Relaxed crystal structures

CaScSi3O8(OH) (P-1), relaxed in r2SCAN:
{"group": "P-1", "cell": {"a": 6.774, "b": 7.078, "c": 7.472, "alpha": 104.44, "beta": 93.26, "gamma": 92.39}, "sites": [["Ca", "2i", 0.1595, 0.0865, 0.3312], ["Sc", "2i", 0.1461, 0.5954, 0.359], ["H", "2i", 0.4707, 0.8371, 0.3057], ["Si", "2i", 0.1317, 0.2601, 0.9567], ["Si", "2i", 0.3233, 0.9119, 0.7443], ["Si", "2i", 0.3578, 0.4778, 0.7226], ["O", "2i", 0.0629, 0.7604, 0.1829], ["O", "2i", 0.1005, 0.3274, 0.1744], ["O", "2i", 0.1655, 0.8747, 0.5656], ["O", "2i", 0.1711, 0.4212, 0.5639], ["O", "2i", 0.2169, 0.0389, 0.923], ["O", "2i", 0.2972, 0.4046, 0.9025], ["O", "2i", 0.3987, 0.7137, 0.7864], ["O", "2i", 0.4462, 0.6282, 0.3516], ["O", "2i", 0.4729, 0.9734, 0.2882]]}

Be4Si2O7(OH)2 (Cmc21), relaxed in r2SCAN:
{"group": "Cmc2_1", "cell": {"a": 8.702, "b": 15.219, "c": 4.567}, "sites": [["Si", "8b", 0.3252, 0.114, 0.6523], ["Be", "8b", 0.1721, 0.053, 0.1559], ["Be", "8b", 0.3266, 0.2205, 0.1507], ["O", "8b", 0.2907, 0.1243, 0.0006], ["O", "8b", 0.2082, 0.043, 0.506], ["O", "8b", 0.294, 0.2095, 0.5006], ["O", "4a", 0, 0.5836, 0.5897], ["O", "4a", 0, 0.7569, 0.0888], ["O", "4a", 0, 0.0896, 0.0995], ["H", "4a", 0, 0.1339, 0.9481], ["H", "4a", 0, 0.1992, 0.4353]]}

LiSiBO4 (I-4), relaxed in r2SCAN:
{"group": "I-4", "cell": {"a": 4.389, "c": 6.827}, "sites": [["Si", "2a", 0, 0, 0], ["B", "2c", 0, 0.5, 0.25], ["Li", "2b", 0, 0, 0.5], ["O", "8g", 0.1558, 0.2719, 0.1281]]}

SiO2 (I-42d), relaxed in r2SCAN:
{"group": "I-42d", "cell": {"a": 4.934, "c": 7.313}, "sites": [["Si", "4a", 0, 0, 0], ["O", "8d", 0.1004, 0.25, 0.125]]}

SiO2 (I-42d), relaxed in HSE06:
{"group": "I-42d", "cell": {"a": 5.017, "c": 7.329}, "sites": [["Si", "4a", 0, 0, 0], ["O", "8d", 0.0845, 0.25, 0.125]]}

LiSi3BO8 (P-4), relaxed in r2SCAN:
{"group": "P-4", "cell": {"a": 4.469, "c": 7.268}, "sites": [["B", "1a", 0, 0, 0], ["Li", "1c", 0.5, 0.5, 0], ["Si", "2g", 0, 0.5, 0.2359], ["Si", "1d", 0.5, 0.5, 0.5], ["O", "4h", 0.1482, 0.2395, 0.1096], ["O", "4h", 0.2532, 0.6488, 0.3661]]}

LiSi3BO8 (P1), relaxed in r2SCAN:
{"group": "P1", "cell": {"a": 9.182, "b": 4.582, "c": 4.72, "alpha": 61.54, "beta": 117.63, "gamma": 89.38}, "sites": [["Si", "1a", 0, 0, 0], ["Si", "1a", 0.4778, -0.0365, -0.0318], ["B", "1a", 0.1171, 0.2615, 0.4881], ["Si", "1a", 0.615, 0.2019, 0.48], ["Li", "1a", 0.1942, 0.532, -0.1108], ["O", "1a", 0.1128, 0.1864, 0.2126], ["O", "1a", 0.0144, 0.6124, 0.3055], ["O", "1a", 0.0677, -0.0057, 0.7367], ["O", "1a", 0.7982, 0.2296, 0.7333], ["O", "1a", 0.6249, 0.072, 0.2252], ["O", "1a", 0.4669, 0.5762, 0.214], ["O", "1a", 0.54, 0.935, 0.7114], ["O", "1a", 0.2959, 0.245, 0.7396]]}

LiSi3BO8 (P1), relaxed in HSE06:
{"group": "P1", "cell": {"a": 9.294, "b": 4.623, "c": 4.724, "alpha": 61.43, "beta": 117.54, "gamma": 89.3}, "sites": [["Si", "1a", 0, 0, 0], ["Si", "1a", 0.4779, -0.0403, -0.0319], ["B", "1a", 0.1188, 0.2602, 0.49], ["Si", "1a", 0.615, 0.1989, 0.4798], ["Li", "1a", 0.1791, 0.5397, -0.1307], ["O", "1a", 0.1052, 0.1964, 0.2019], ["O", "1a", 0.0237, 0.6123, 0.3189], ["O", "1a", 0.0674, -0.0004, 0.7357], ["O", "1a", 0.7991, 0.2129, 0.7358], ["O", "1a", 0.6203, 0.0743, 0.2192], ["O", "1a", 0.4729, 0.573, 0.2206], ["O", "1a", 0.5402, 0.9369, 0.7105], ["O", "1a", 0.296, 0.2311, 0.7391]]}

LiSi3BO8 (P-1), relaxed in r2SCAN:
{"group": "P-1", "cell": {"a": 7.236, "b": 7.057, "c": 6.733, "alpha": 109.03, "beta": 98.54, "gamma": 116.75}, "sites": [["Li", "2i", 0.2246, 0.2386, 0.1177], ["B", "2i", 0.8657, 0.1611, 0.2162], ["Si", "2i", 0.1956, 0.8215, 0.214], ["Si", "2i", 0.5919, 0.7817, 0.3], ["Si", "2i", 0.8025, 0.5291, 0.3574], ["O", "2i", 0.8821, 0.1291, -0.0092], ["O", "2i", 0.5812, 0.5333, 0.2604], ["O", "2i", 0.7663, 0.919, 0.1988], ["O", "2i", 0.9817, 0.6473, 0.2499], ["O", "2i", 0.7337, 0.2583, 0.279], ["O", "2i", 0.3432, 0.704, 0.1748], ["O", "2i", 0.0992, 0.3136, 0.3721], ["O", "2i", 0.3405, 0.0734, 0.434]]}

LiSi3BO8 (P1), relaxed in r2SCAN:
{"group": "P1", "cell": {"a": 18.348, "b": 4.557, "c": 4.73, "alpha": 61.4, "beta": 117.53, "gamma": 89.67}, "sites": [["Si", "1a", 0, 0, 0], ["B", "1a", 0.0573, 0.2629, 0.4851], ["Li", "1a", 0.1026, 0.5283, 0.9128], ["O", "1a", 0.0587, 0.1768, 0.222], ["O", "1a", 0.0034, 0.6117, 0.2908], ["O", "1a", 0.0337, 0.9923, 0.7373], ["O", "1a", 0.1457, 0.2592, 0.7335], ["Si", "1a", 0.2382, -0.0148, -0.0304], ["B", "1a", 0.2954, 0.242, 0.4518], ["Li", "1a", 0.3429, 0.5088, 0.8999], ["O", "1a", 0.305, 0.124, 0.2247], ["O", "1a", 0.2342, 0.5889, 0.2178], ["O", "1a", 0.2722, 0.9761, 0.7065], ["O", "1a", 0.3807, 0.2675, 0.6923], ["Si", "1a", 0.4727, 0.9889, 0.923], ["Si", "1a", 0.543, 0.225, 0.4397], ["O", "1a", 0.5456, 0.1014, 0.1771], ["O", "1a", 0.4684, 0.5982, 0.1759], ["O", "1a", 0.5053, 0.9571, 0.6721], ["O", "1a", 0.6349, 0.2528, 0.6886], ["Si", "1a", 0.7345, 1.0095, 0.9574], ["Si", "1a", 0.8046, 0.2518, 0.479], ["O", "1a", 0.7967, 0.1784, 0.1664], ["O", "1a", 0.738, 0.63, 0.2579], ["O", "1a", 0.7684, 0.9739, 0.7134], ["O", "1a", 0.9007, 0.2422, 0.7352]]}
